Relaxed structures: In0.3125Al0.6875Sb/In0.3125Ga0.6875Sb on In0.3125Ga0.6875Sb(110)

Each layer is strained to the substrate's lattice, and an alloy is one quasirandom cell.

Bulk In0.3125Al0.6875Sb, strained in its (110) plane (11 Al, 5 In and 16 Sb atoms), relaxed in r2SCAN+rVV10:
32
Lattice="8.8247 0 0 0 12.48 0 0 0 8.9048" pbc="T T T"
Sb 2.206 10.841 1.026
In 4.444 0.012 1.12
In 8.791 0.005 1.122
Sb 6.606 4.678 1.105
Al 4.437 6.242 1.11
Al 8.796 6.243 1.11
Sb 6.615 10.743 1.121
Sb 2.215 4.771 1.198
Sb 0.002 1.707 3.342
Sb 4.505 7.701 3.339
Sb 8.733 7.721 3.348
Sb 4.414 1.63 3.425
Al 2.224 3.187 3.353
Al 6.603 3.184 3.352
In 2.218 9.306 3.357
Al 6.606 9.302 3.355
Sb 2.207 4.792 5.481
Al 4.444 0.002 5.561
In 8.795 -0.001 5.559
Sb 6.618 4.698 5.574
Al 4.439 6.244 5.568
Al 8.797 6.246 5.567
Sb 6.535 10.819 5.556
Sb 2.29 10.917 5.651
Sb 4.508 1.574 7.706
Sb 8.732 1.652 7.792
In 2.227 3.193 7.78
Al 6.6 3.192 7.78
Sb 0 7.772 7.78
Sb 4.412 7.753 7.79
Al 2.218 9.298 7.773
Al 6.606 9.295 7.776

Bulk In0.3125Ga0.6875Sb, strained in its (110) plane (11 Ga, 5 In and 16 Sb atoms), relaxed in r2SCAN+rVV10:
32
Lattice="8.8247 0 0 0 12.48 0 0 0 8.8267" pbc="T T T"
Sb 2.204 10.839 1.008
In 4.45 0 1.111
In 8.784 0 1.114
Sb 6.6 4.681 1.09
Ga 4.441 6.238 1.101
Ga 8.79 6.239 1.1
Sb 6.616 10.726 1.117
Sb 2.218 4.781 1.19
Sb 0.005 1.729 3.313
Ga 2.228 3.202 3.33
Ga 6.601 3.192 3.327
Sb 4.506 7.699 3.311
Sb 8.726 7.722 3.322
In 2.218 9.297 3.329
Ga 6.6 9.28 3.33
Sb 4.414 1.64 3.397
Sb 2.207 4.804 5.436
Ga 4.454 -0.001 5.512
In 8.794 0 5.51
Sb 6.616 4.706 5.53
Ga 4.442 6.24 5.518
Ga 8.793 6.241 5.517
Sb 6.537 10.816 5.502
Sb 2.299 10.927 5.605
Sb 4.518 1.577 7.636
Sb 8.72 1.667 7.726
In 2.229 3.188 7.713
Ga 6.596 3.193 7.707
Sb 0.002 7.775 7.705
Sb 4.412 7.751 7.721
Ga 2.224 9.291 7.698
Ga 6.603 9.28 7.703

A superlattice of the two layers (22 Al, 22 Ga, 20 In and 64 Sb atoms), relaxed in r2SCAN:
128
Lattice="8.8247 0 0 0 12.48 0 0 0 35.463" pbc="T T T"
Sb 2.207 10.835 1.025
In 4.447 0.005 1.125
Sb 6.604 4.678 1.102
Al 4.437 6.242 1.112
Al 8.795 6.244 1.108
Sb 6.615 10.733 1.118
In 8.787 12.478 1.126
Sb 2.215 4.774 1.207
Sb 0.001 1.705 3.346
Sb 4.506 7.697 3.342
Sb 8.731 7.716 3.349
Sb 4.414 1.629 3.429
Al 2.223 3.186 3.358
Al 6.604 3.183 3.351
In 2.218 9.302 3.357
Al 6.606 9.296 3.353
Sb 2.207 4.791 5.484
Al 4.445 -0.001 5.563
Sb 6.618 4.697 5.573
Al 4.439 6.241 5.569
Al 8.797 6.243 5.568
Sb 6.535 10.816 5.555
In 8.795 12.476 5.561
Sb 2.291 10.914 5.652
Sb 4.511 1.573 7.706
Sb 8.731 1.652 7.792
In 2.228 3.19 7.781
Al 6.601 3.192 7.778
Sb -0.001 7.77 7.78
Sb 4.412 7.751 7.79
Al 2.219 9.295 7.773
Al 6.606 9.291 7.775
Sb 2.206 10.839 9.928
In 4.444 0.01 10.023
In 8.79 0.002 10.025
Sb 6.605 4.677 10.008
Al 4.438 6.24 10.014
Al 8.796 6.241 10.014
Sb 6.615 10.739 10.025
Sb 2.215 4.77 10.101
Sb 0.001 1.706 12.243
Sb 4.505 7.697 12.244
Sb 4.414 1.628 12.326
Al 2.224 3.185 12.254
Al 6.603 3.183 12.254
Sb 8.732 7.718 12.252
In 2.218 9.302 12.258
Al 6.605 9.298 12.258
Sb 2.207 4.789 14.379
Sb 6.617 4.697 14.473
Al 4.439 6.24 14.472
Al 8.797 6.241 14.471
Sb 6.534 10.812 14.461
Al 4.444 12.478 14.461
In 8.794 12.475 14.458
Sb 2.291 10.911 14.552
Sb 4.511 1.573 16.601
Sb 8.73 1.654 16.686
In 2.228 3.191 16.677
Al 6.6 3.193 16.677
Sb 4.412 7.745 16.696
Sb -0.001 7.762 16.686
Al 2.218 9.289 16.675
Al 6.606 9.284 16.682
Sb 2.204 10.846 18.817
In 4.447 0.008 18.917
In 8.785 0.006 18.92
Sb 6.603 4.684 18.904
Ga 4.442 6.238 18.911
Ga 8.793 6.238 18.914
Sb 6.615 10.735 18.929
Sb 2.219 4.779 18.989
Sb 0.005 1.732 21.119
Ga 2.228 3.205 21.134
Ga 6.602 3.194 21.138
Sb 4.505 7.702 21.118
Sb 8.726 7.726 21.131
In 2.217 9.301 21.137
Ga 6.599 9.284 21.141
Sb 4.414 1.643 21.205
Sb 2.207 4.805 23.244
Ga 4.454 0.002 23.322
In 8.794 0.001 23.317
Sb 6.616 4.708 23.34
Ga 4.442 6.242 23.326
Ga 8.793 6.243 23.326
Sb 6.536 10.818 23.314
Sb 2.299 10.929 23.414
Sb 4.519 1.578 25.447
Sb 8.719 1.667 25.535
In 2.229 3.187 25.522
Ga 6.596 3.196 25.518
Sb 0.002 7.776 25.515
Sb 4.412 7.753 25.53
Ga 2.225 9.294 25.51
Ga 6.603 9.282 25.515
Sb 2.204 10.842 27.646
Sb 6.601 4.685 27.728
Ga 4.441 6.241 27.737
Ga 8.792 6.242 27.737
In 4.45 0.003 27.751
In 8.783 0.002 27.753
Sb 2.218 4.782 27.826
Sb 6.616 10.729 27.754
Sb 4.505 7.701 29.947
Sb 4.413 1.644 30.038
Sb 0.005 1.732 29.954
Ga 2.227 3.207 29.97
Ga 6.602 3.195 29.966
Sb 8.725 7.724 29.958
In 2.217 9.3 29.969
Ga 6.599 9.283 29.968
Sb 2.207 4.807 32.08
Sb 6.536 10.822 32.139
Ga 4.454 0.004 32.155
In 8.794 0.003 32.152
Sb 6.616 4.709 32.17
Ga 4.442 6.244 32.155
Ga 8.793 6.246 32.154
Sb 2.299 10.933 32.245
Sb 4.518 1.579 34.282
Ga 6.597 3.194 34.348
Sb 0.002 7.785 34.34
Ga 2.225 9.299 34.337
Ga 6.602 9.288 34.337
Sb 8.721 1.665 34.372
In 2.228 3.187 34.356
Sb 4.412 7.759 34.354
